Relaxed structures: InAs0.25P0.75/In0.875Ga0.125As0.5P0.5 on InAs0.25P0.75(001)

Each layer is strained to the substrate's lattice, and an alloy is one quasirandom cell.

Bulk In0.875Ga0.125As0.5P0.5, strained in its (001) plane (8 As, 2 Ga, 14 In and 8 P atoms), relaxed in r2SCAN+rVV10:
32
Lattice="8.3934 0 0 0 8.3934 0 0 0 11.8411" pbc="T T T"
Ga 4.232 4.223 0.714
In 0.026 8.325 0.719
In 4.184 8.382 0.674
In 8.362 4.256 0.767
P 6.177 4.218 2.105
As 2.211 4.301 2.191
As 6.287 8.384 2.201
As 2.121 8.281 2.285
In 6.269 2.174 3.622
In 2.116 2.118 3.673
In 6.226 6.231 3.671
Ga 2.171 6.268 3.711
As 0.085 6.266 5.081
P 4.108 6.277 5.114
As 4.211 2.109 5.211
As 8.373 2.121 5.176
In 4.222 8.32 6.642
In 0.013 4.22 6.721
In 4.178 4.262 6.681
In 8.36 8.367 6.682
P 6.278 4.223 8.136
P 2.111 4.215 8.161
As 2.121 8.38 8.199
P 6.266 8.367 8.17
In 6.229 2.12 9.603
In 6.273 6.274 9.646
In 2.168 2.169 9.657
In 2.122 6.229 9.699
As 8.389 2.109 11.106
P 8.38 6.275 11.075
P 4.204 2.219 11.195
P 4.214 6.184 11.169

A superlattice of the two layers (20 As, 4 Ga, 44 In and 28 P atoms), relaxed in r2SCAN:
96
Lattice="8.3934 0 0 0 8.3934 0 0 0 35.5628" pbc="T T T"
In 4.221 8.316 0.702
In 8.354 8.361 0.695
In 0.016 4.223 0.802
In 4.172 4.263 0.769
P 6.279 4.231 2.222
As 2.094 8.376 2.221
P 6.285 8.353 2.2
P 2.107 4.215 2.265
In 6.244 2.092 3.639
In 2.145 2.129 3.718
In 6.293 6.295 3.723
In 2.095 6.267 3.768
P 4.215 2.1 5.202
As 8.372 2.1 5.184
P 4.206 6.292 5.198
P 8.38 6.29 5.197
In 4.205 4.205 6.668
In 8.385 4.238 6.698
In 8.39 8.348 6.69
In 4.201 8.384 6.661
P 2.103 4.219 8.139
P 6.29 4.221 8.145
P 2.104 8.369 8.133
P 6.289 8.368 8.139
In 2.094 2.093 9.558
In 6.301 2.098 9.553
In 2.1 6.299 9.645
In 6.295 6.294 9.639
As 4.202 2.1 11.099
As 8.39 2.092 11.119
P 4.204 6.293 11.098
P 8.388 6.302 11.118
In 4.205 4.243 12.604
In 8.389 4.238 12.622
In 4.237 8.348 12.594
In 8.355 8.353 12.647
P 2.11 4.22 14.057
P 6.288 4.208 14.077
As 2.128 8.379 14.138
P 6.267 8.383 14.133
In 6.239 2.125 15.565
In 2.163 2.182 15.575
In 2.128 6.22 15.623
In 6.27 6.269 15.578
P 8.384 6.272 17.002
As 0.01 2.114 17.052
P 4.195 2.228 17.127
P 4.213 6.179 17.103
In 4.181 8.386 18.442
Ga 4.231 4.225 18.496
In 8.367 4.263 18.547
In 0.032 8.321 18.493
P 6.179 4.221 19.882
As 2.212 4.305 19.973
As 6.286 8.386 19.968
As 2.124 8.282 20.062
In 6.271 2.174 21.397
In 6.228 6.237 21.446
In 2.116 2.119 21.451
Ga 2.175 6.272 21.492
As 0.085 6.269 22.858
P 4.112 6.278 22.894
As 4.213 2.109 22.988
As 8.372 2.122 22.953
In 4.222 8.322 24.422
In 0.012 4.222 24.499
In 4.179 4.262 24.46
In 8.36 8.368 24.459
P 2.111 4.216 25.941
P 6.279 4.224 25.918
P 6.267 8.367 25.949
As 2.12 8.382 25.976
In 6.23 2.119 27.384
In 2.166 2.169 27.436
In 6.272 6.276 27.427
In 2.121 6.232 27.479
As 8.389 2.107 28.889
P 4.213 6.186 28.949
P 8.379 6.277 28.859
P 4.204 2.216 28.973
Ga 4.232 4.221 30.331
In 0.025 8.324 30.349
In 4.183 8.383 30.301
In 8.362 4.256 30.389
P 6.174 4.217 31.722
As 2.213 4.298 31.808
As 6.284 8.385 31.832
As 2.122 8.28 31.915
In 6.264 2.18 33.249
In 2.118 2.122 33.299
In 6.221 6.224 33.294
Ga 2.177 6.258 33.333
As 0.085 6.246 34.692
P 4.107 6.266 34.744
As 4.209 2.115 34.847
As 8.371 2.138 34.795
